Relaxed crystal structures

V32C15O (C2), no spin, relaxed in r2SCAN:
{"group": "I2", "cell": {"a": 9.01, "b": 11.487, "c": 9.975, "beta": 89.98}, "sites": [["V", "4c", 0.1209, 0.0579, 0.4134], ["V", "4c", 0.6215, 0.0584, 0.4124], ["V", "4c", 0.1207, 0.0581, 0.9137], ["V", "4c", 0.6207, 0.058, 0.9131], ["V", "4c", 0.1299, 0.19, 0.1636], ["V", "4c", 0.63, 0.1921, 0.1626], ["V", "4c", 0.1288, 0.1916, 0.6633], ["V", "4c", 0.6287, 0.1918, 0.663], ["V", "4c", 0.1209, 0.4419, 0.1629], ["V", "4c", 0.6207, 0.4419, 0.1638], ["V", "4c", 0.121, 0.4415, 0.6634], ["V", "4c", 0.6208, 0.4418, 0.6625], ["V", "4c", 0.129, 0.3079, 0.4119], ["V", "4c", 0.6288, 0.3081, 0.4134], ["V", "4c", 0.1294, 0.309, 0.9153], ["V", "4c", 0.6296, 0.3078, 0.9124], ["O", "2a", 0, 0.1874, 0], ["C", "2a", 0, 0.6868, 0], ["C", "2b", 0.5, 0.1874, 0], ["C", "2b", 0.5, 0.6875, 0], ["C", "4c", -0.0001, 0.3122, 0.2485], ["C", "4c", 0.5001, 0.3126, 0.25], ["C", "4c", 0.2499, 0.0627, 0.2503], ["C", "4c", 0.7507, 0.0626, 0.249], ["C", "4c", 0.2501, 0.4373, -0.0007], ["C", "4c", 0.25, 0.437, 0.5005]]}

V32C15N (C2), no spin, relaxed in r2SCAN:
{"group": "I2", "cell": {"a": 9.01, "b": 11.473, "c": 9.986, "beta": 90}, "sites": [["V", "4c", 0.121, 0.0583, 0.413], ["V", "4c", 0.6212, 0.0584, 0.4126], ["V", "4c", 0.1204, 0.0593, 0.9138], ["V", "4c", 0.6211, 0.0584, 0.9129], ["V", "4c", 0.1276, 0.1905, 0.1616], ["V", "4c", 0.6294, 0.1919, 0.1628], ["V", "4c", 0.1289, 0.1918, 0.6631], ["V", "4c", 0.6288, 0.1918, 0.6629], ["V", "4c", 0.1212, 0.4419, 0.1631], ["V", "4c", 0.6211, 0.4418, 0.1633], ["V", "4c", 0.1213, 0.4416, 0.663], ["V", "4c", 0.6211, 0.4418, 0.6627], ["V", "4c", 0.129, 0.3083, 0.4122], ["V", "4c", 0.6287, 0.3085, 0.4131], ["V", "4c", 0.1278, 0.3077, 0.9151], ["V", "4c", 0.6293, 0.3082, 0.9127], ["N", "2a", 0, 0.1872, 0], ["C", "2a", 0, 0.6872, 0], ["C", "2b", 0.5, 0.1875, 0], ["C", "2b", 0.5, 0.6875, 0], ["C", "4c", -0.0001, 0.3126, 0.2491], ["C", "4c", 0.5, 0.3127, 0.25], ["C", "4c", 0.2496, 0.0632, 0.25], ["C", "4c", 0.7505, 0.0627, 0.2494], ["C", "4c", 0.2497, 0.4372, -0.0005], ["C", "4c", 0.2501, 0.4374, 0.5002]]}

VO (Fm-3m), no spin, relaxed in r2SCAN:
{"group": "Fm-3m", "cell": {"a": 4.161}, "sites": [["V", "4a", 0, 0, 0], ["O", "4b", 0.5, 0.5, 0.5]]}

V32C15F (C2), no spin, relaxed in r2SCAN:
{"group": "I2", "cell": {"a": 9.035, "b": 11.527, "c": 9.972, "beta": 89.92}, "sites": [["V", "4c", 0.1208, 0.0584, 0.4136], ["V", "4c", 0.6223, 0.0596, 0.4121], ["V", "4c", 0.1227, 0.0545, 0.9123], ["V", "4c", 0.6201, 0.0579, 0.9133], ["V", "4c", 0.137, 0.1907, 0.1712], ["V", "4c", 0.6302, 0.1929, 0.1623], ["V", "4c", 0.1283, 0.1918, 0.6635], ["V", "4c", 0.6282, 0.1924, 0.6627], ["V", "4c", 0.1197, 0.4422, 0.1612], ["V", "4c", 0.6199, 0.4427, 0.1637], ["V", "4c", 0.1205, 0.4415, 0.6643], ["V", "4c", 0.6206, 0.4423, 0.662], ["V", "4c", 0.1283, 0.3084, 0.4123], ["V", "4c", 0.629, 0.3078, 0.4131], ["V", "4c", 0.1356, 0.3148, 0.912], ["V", "4c", 0.629, 0.3079, 0.9122], ["F", "2a", 0, 0.1895, 0], ["C", "2a", 0, 0.6872, 0], ["C", "2b", 0.5, 0.1875, 0], ["C", "2b", 0.5, 0.6879, 0], ["C", "4c", -0.0001, 0.3121, 0.2476], ["C", "4c", 0.5001, 0.3129, 0.2499], ["C", "4c", 0.252, 0.0612, 0.2512], ["C", "4c", 0.7505, 0.0633, 0.2488], ["C", "4c", 0.2519, 0.4391, -0.0002], ["C", "4c", 0.2492, 0.4365, 0.5007]]}
